Relaxed structures from a DFT study of one Mo atom on free-standing monolayer 1T-PtSe2 with one Se vacancy in the upper face

They can include metastable forms and reference structures, such as a clean host or a free molecule. Learned potentials proposed many of the starting structures, and made any amorphous part.

A slab (MoPt16Se31), relaxed in r2SCAN+rVV10:
48
Lattice="14.737 0 0 -7.3685 12.7626 0 0 0 17" pbc="T T F"
Mo 4.054 10.85 6.518
Se 6.103 12.035 6.99
Se 11.007 2.141 7.528
Se 0.083 2.213 7.484
Se 7.355 8.465 7.528
Se -5.413 11.731 7.484
Se 7.347 2.132 7.623
Se 3.736 2.16 7.598
Se -1.864 5.309 7.621
Se 1.823 5.316 7.63
Se 5.518 5.3 7.623
Se 9.184 5.305 7.616
Se -3.704 8.497 7.621
Se 3.613 8.478 7.595
Se -1.855 11.687 7.63
Se 1.778 11.655 7.595
Se -0.054 8.48 7.678
Pt 12.98 1.061 8.66
Pt 7.407 10.714 8.66
Pt 1.828 1.058 8.803
Pt 9.234 1.05 8.897
Pt -0.017 4.242 8.931
Pt 11.042 4.213 8.928
Pt 5.524 7.476 8.897
Pt 9.167 7.46 8.928
Pt -3.706 10.631 8.931
Pt 5.502 1.055 8.957
Pt 3.663 4.241 8.957
Pt 7.354 4.248 8.962
Pt -1.896 7.416 8.98
Pt 1.768 7.413 9.003
Pt 3.524 10.546 9.022
Pt -0.066 10.591 9.003
Se 5.583 9.722 10.072
Se 3.84 12.74 10.072
Se 3.594 0 10.231
Se 1.795 3.116 10.231
Se 9.21 3.142 10.249
Se 12.902 3.057 10.188
Se 7.324 6.409 10.249
Se 9.097 9.649 10.188
Se 5.509 3.183 10.289
Se -0.065 6.339 10.322
Se 10.991 6.348 10.265
Se 3.685 6.393 10.265
Se -1.914 9.54 10.322
Se 0.008 12.761 10.264
Se 1.614 9.443 10.482

A slab (MoPt16Se31, net moment 4 μB), relaxed in r2SCAN+rVV10:
48
Lattice="14.737 0 0 -7.3685 12.7626 0 0 0 17" pbc="T T F"
Mo 14.735 0.001 6.325
Se -0.002 2.142 7.737
Se -5.518 11.694 7.737
Se 5.512 11.693 7.737
Se 3.749 2.167 7.909
Se 10.984 2.167 7.909
Se 7.367 8.431 7.909
Se 7.367 2.138 7.982
Se -1.842 5.338 7.976
Se 1.837 5.338 7.976
Se 5.533 5.315 7.982
Se 9.201 5.314 7.982
Se -3.669 8.502 7.976
Se -0.002 8.51 8.001
Se 3.665 8.502 7.976
Se -1.829 11.689 7.975
Se 1.825 11.689 7.976
Pt 1.81 1.048 9.067
Pt 12.923 1.047 9.068
Pt 7.366 10.671 9.068
Pt 5.503 1.064 9.289
Pt 9.23 1.064 9.29
Pt 3.671 4.238 9.289
Pt 11.062 4.237 9.29
Pt -0.002 4.267 9.277
Pt 7.366 4.255 9.317
Pt -1.841 7.448 9.324
Pt 1.836 7.448 9.324
Pt 5.534 7.465 9.29
Pt 9.199 7.465 9.29
Pt -3.676 10.631 9.276
Pt -0.002 10.633 9.324
Pt 3.672 10.631 9.277
Se 3.56 0.022 10.524
Se 11.173 0.023 10.524
Se 1.798 3.076 10.524
Se 12.936 3.075 10.524
Se 5.604 9.668 10.524
Se 9.129 9.669 10.524
Se 7.366 0.015 10.619
Se 5.512 3.185 10.632
Se 9.22 3.185 10.632
Se 3.694 6.376 10.619
Se 7.366 6.396 10.632
Se 11.039 6.375 10.619
Se -0.002 6.427 10.675
Se -1.806 9.551 10.674
Se 1.801 9.551 10.675

A slab (MoPt16Se31), relaxed in r2SCAN+rVV10:
48
Lattice="14.737 0 0 -7.3685 12.7626 0 0 0 17" pbc="T T F"
Se -0.003 2.138 7.148
Se 3.827 2.21 7.112
Se 10.898 2.216 7.112
Se 7.368 8.343 7.112
Se -5.517 11.694 7.146
Se 5.515 11.696 7.148
Se 7.365 2.123 7.234
Se -1.852 5.319 7.21
Se 1.848 5.319 7.208
Se 5.52 5.321 7.232
Se 9.213 5.323 7.234
Se -3.69 8.502 7.211
Se -0.002 8.509 7.202
Se 3.685 8.503 7.208
Se -1.84 11.707 7.211
Se 1.836 11.707 7.21
Pt 1.866 1.08 8.436
Pt 12.867 1.08 8.433
Pt 7.366 10.606 8.436
Pt 5.526 1.067 8.548
Pt 9.205 1.068 8.548
Pt -0.002 4.254 8.513
Pt 3.685 4.255 8.546
Pt 7.366 4.256 8.544
Pt 11.046 4.257 8.547
Pt -1.844 7.446 8.535
Pt 1.841 7.446 8.533
Pt 5.526 7.443 8.545
Pt 9.207 7.443 8.548
Pt -3.687 10.637 8.515
Pt -0.002 10.637 8.535
Pt 3.683 10.637 8.513
Mo -7.364 12.761 9.664
Se 3.635 0.003 9.84
Se 11.097 0.002 9.834
Se 1.818 3.151 9.835
Se 12.915 3.151 9.834
Se 5.549 9.613 9.835
Se 9.183 9.613 9.84
Se 5.522 3.191 9.874
Se 9.209 3.191 9.874
Se -3.674 6.39 9.888
Se -0.001 6.373 9.854
Se 3.672 6.389 9.882
Se 7.366 6.385 9.874
Se -1.853 9.578 9.854
Se 1.848 9.577 9.854
Se -0.003 12.749 9.888

A slab (MoPt16Se31), relaxed in r2SCAN+rVV10:
48
Lattice="14.737 0 0 -7.3685 12.7626 0 0 0 17" pbc="T T F"
Se 5.466 11.801 6.953
Se 0.003 2.127 7.15
Se 7.305 8.334 7.148
Se 3.71 2.077 7.217
Se 10.977 2.163 7.182
Se -1.861 5.294 7.233
Se 1.849 5.284 7.24
Se 3.723 8.437 7.233
Se -3.712 8.465 7.233
Se 0.012 8.467 7.23
Se -5.573 11.61 7.183
Se -1.827 11.642 7.243
Se 7.359 2.062 7.257
Se 5.518 5.244 7.262
Se 9.192 5.28 7.259
Se 1.925 11.634 7.251
Pt 12.876 1.088 8.413
Mo 7.042 10.59 8.443
Pt 1.8 0.995 8.462
Pt -0.003 4.222 8.533
Pt -3.723 10.593 8.535
Pt 3.828 10.589 8.525
Pt 5.506 0.997 8.582
Pt 9.235 1.011 8.563
Pt 3.665 4.176 8.574
Pt 7.363 4.189 8.582
Pt 11.045 4.233 8.578
Pt -1.852 7.418 8.554
Pt 1.857 7.407 8.562
Pt 5.513 7.351 8.603
Pt 9.174 7.423 8.564
Pt 0.04 10.592 8.557
Se 1.943 9.563 9.848
Se 9.124 9.611 9.84
Se 3.795 12.736 9.833
Pt 7.29 12.659 9.82
Se 1.791 3.084 9.853
Se 5.508 3.121 9.908
Se 9.215 3.131 9.896
Se 12.917 3.124 9.851
Se 3.657 6.3 9.917
Se 7.37 6.316 9.913
Se -0.002 6.351 9.88
Se 11.04 6.375 9.895
Se -1.838 9.551 9.869
Se -3.773 12.708 9.852
Se 0.015 12.707 9.896
Se 5.513 9.433 10.047

A slab (MoPt16Se31, net moment 4 μB), relaxed in r2SCAN+rVV10:
48
Lattice="14.737 0 0 -7.3685 12.7626 0 0 0 17" pbc="T T F"
Se -0.002 2.159 6.937
Se 3.848 2.293 6.915
Se 10.886 2.293 6.915
Se -0.002 8.516 7.013
Se -5.508 11.691 6.958
Se 5.505 11.691 6.958
Se -1.874 11.763 6.976
Se 1.87 11.763 6.976
Se 7.367 2.238 7.062
Se -1.854 5.346 7.056
Se 1.849 5.346 7.056
Se -3.719 8.496 7.141
Se 3.715 8.496 7.141
Se 5.558 5.437 7.18
Se 9.175 5.437 7.18
Se 7.366 8.701 7.582
Pt 1.865 1.083 8.182
Pt 12.868 1.083 8.183
Pt 5.529 1.124 8.334
Pt 9.204 1.123 8.335
Pt -0.002 4.25 8.338
Pt -0.002 10.683 8.288
Pt 3.675 4.283 8.401
Pt 11.058 4.283 8.401
Pt -1.825 7.459 8.395
Pt 1.821 7.459 8.395
Pt -3.649 10.671 8.37
Pt 3.645 10.671 8.37
Pt 7.366 4.309 8.474
Pt 5.465 7.475 8.626
Pt 9.268 7.475 8.626
Mo 7.367 12.026 8.576
Se 3.648 0.075 9.612
Se 11.085 0.075 9.613
Se 1.82 3.107 9.607
Se 12.913 3.107 9.607
Se 7.366 0.018 9.656
Se 5.507 3.2 9.73
Se 9.226 3.2 9.73
Se -0.002 6.369 9.704
Se -1.784 9.631 9.662
Se 1.779 9.631 9.662
Se -3.585 6.353 9.802
Se 3.581 6.353 9.802
Pt 7.366 9.93 9.797
Se 7.366 6.38 9.939
Se -5.042 9.52 10.084
Se 5.038 9.52 10.085
